Relaxed surfaces of SiC (F-43m)

Miller indices refer to the conventional cell with roughly a = 4.3 Å. A slab's termination, or an adsorbate's site, needn't be the most stable one. Unless it was free, the lattice is the bulk crystal's, which may come from another functional.

A (110) slab with H added as an adsorbate (C24HSi24), relaxed in r2SCAN with the first 24 atoms held:
49
Lattice="6.1609 4.3564 0 -6.1609 4.3564 0 0 0 21.4211" pbc="T T F"
C -4.621 5.386 5.625
C -1.54 5.386 5.625
C 1.54 5.386 5.625
C 4.621 5.386 5.625
Si 0 0.185 5.856
Si -3.08 4.541 5.856
Si 0 4.541 5.856
Si 3.08 4.541 5.856
Si -1.54 2.15 7.093
Si 1.54 2.15 7.093
C -3.08 3.214 7.134
C 0 3.214 7.134
C 3.08 3.214 7.134
Si -1.54 6.507 7.093
Si 1.54 6.507 7.093
C 0 7.57 7.134
Si -3.08 4.334 8.707
Si 0 4.334 8.707
Si 3.08 4.334 8.707
C -4.621 5.424 8.687
C -1.54 5.424 8.687
C 1.54 5.424 8.687
C 4.621 5.424 8.687
Si 0 8.691 8.707
Si -1.55 2.149 10.209
Si 1.55 2.149 10.208
C -3.081 3.245 10.241
C 0 3.227 10.24
C 3.082 3.245 10.241
Si -1.538 6.514 10.212
Si 1.539 6.514 10.212
C 0 7.602 10.238
Si -3.077 4.315 11.828
Si 0.001 4.335 11.756
Si 3.077 4.315 11.828
C -4.625 5.395 11.775
C -1.537 5.393 11.795
C 1.538 5.394 11.795
C 4.626 5.396 11.776
Si 0 8.668 11.828
Si -1.601 2.315 13.076
Si 1.601 2.315 13.075
Si -1.535 6.739 13.071
Si 1.535 6.739 13.071
C -3.083 3.224 13.334
C 0 3.174 13.329
C 3.083 3.223 13.334
C 0 7.58 13.325
H 0 3.832 14.201

A (110) slab with H added as an adsorbate (C24HSi24, net moment 1 μB), relaxed in r2SCAN with the first 24 atoms held:
49
Lattice="6.1609 4.3564 0 -6.1609 4.3564 0 0 0 21.4211" pbc="T T F"
C -4.621 5.386 5.625
C -1.54 5.386 5.625
C 1.54 5.386 5.625
C 4.621 5.386 5.625
Si 0 0.185 5.856
Si -3.08 4.541 5.856
Si 0 4.541 5.856
Si 3.08 4.541 5.856
Si -1.54 2.15 7.093
Si 1.54 2.15 7.093
C -3.08 3.214 7.134
C 0 3.214 7.134
C 3.08 3.214 7.134
Si -1.54 6.507 7.093
Si 1.54 6.507 7.093
C 0 7.57 7.134
Si -3.08 4.334 8.707
Si 0 4.334 8.707
Si 3.08 4.334 8.707
C -4.621 5.424 8.687
C -1.54 5.424 8.687
C 1.54 5.424 8.687
C 4.621 5.424 8.687
Si 0 8.691 8.707
Si 1.531 2.138 10.239
Si -1.541 2.16 10.216
C -3.082 3.246 10.234
C 0.001 3.242 10.23
C 3.079 3.231 10.228
Si -1.535 6.508 10.209
Si 1.541 6.515 10.213
C 0 7.605 10.24
Si -3.103 4.339 11.823
Si 0.003 4.296 11.832
Si 3.074 4.333 11.773
C -4.623 5.419 11.793
C -1.54 5.379 11.763
C 1.537 5.383 11.791
C 4.61 5.395 11.801
Si 0.002 8.7 11.83
Si -1.537 2.393 13.075
Si -1.484 6.661 13.058
Si 1.541 6.719 13.06
C 3.07 3.102 13.179
C -3.094 3.212 13.281
C -0.009 3.226 13.305
C -0.001 7.565 13.303
Si 1.467 2.164 13.372
H 1.509 1.329 14.591

A (110) slab with H added as an adsorbate (C24HSi24), relaxed in HSE06+D4 with the first 24 atoms held:
49
Lattice="6.1609 4.3564 0 -6.1609 4.3564 0 0 0 21.4211" pbc="T T F"
C -4.621 5.386 5.625
C -1.54 5.386 5.625
C 1.54 5.386 5.625
C 4.621 5.386 5.625
Si 0 0.185 5.856
Si -3.08 4.541 5.856
Si 0 4.541 5.856
Si 3.08 4.541 5.856
Si -1.54 2.15 7.093
Si 1.54 2.15 7.093
C -3.08 3.214 7.134
C 0 3.214 7.134
C 3.08 3.214 7.134
Si -1.54 6.507 7.093
Si 1.54 6.507 7.093
C 0 7.57 7.134
Si -3.08 4.334 8.707
Si 0 4.334 8.707
Si 3.08 4.334 8.707
C -4.621 5.424 8.687
C -1.54 5.424 8.687
C 1.54 5.424 8.687
C 4.621 5.424 8.687
Si 0 8.691 8.707
Si -1.551 2.151 10.183
Si 1.551 2.151 10.183
C -3.082 3.243 10.232
C 0 3.224 10.232
C 3.082 3.243 10.232
Si -1.538 6.516 10.187
Si 1.538 6.516 10.187
C 0 7.6 10.229
Si 0 4.342 11.722
Si -3.076 4.321 11.793
Si 3.076 4.321 11.793
C -4.625 5.39 11.755
C -1.537 5.39 11.776
C 1.537 5.39 11.776
C 4.625 5.39 11.755
Si 0 8.672 11.792
Si -1.602 2.328 13.014
Si 1.602 2.328 13.014
Si -1.534 6.744 13.018
Si 1.534 6.744 13.018
C -3.084 3.219 13.298
C 0 3.169 13.295
C 3.084 3.219 13.298
C 0 7.575 13.286
H 0 3.824 14.168
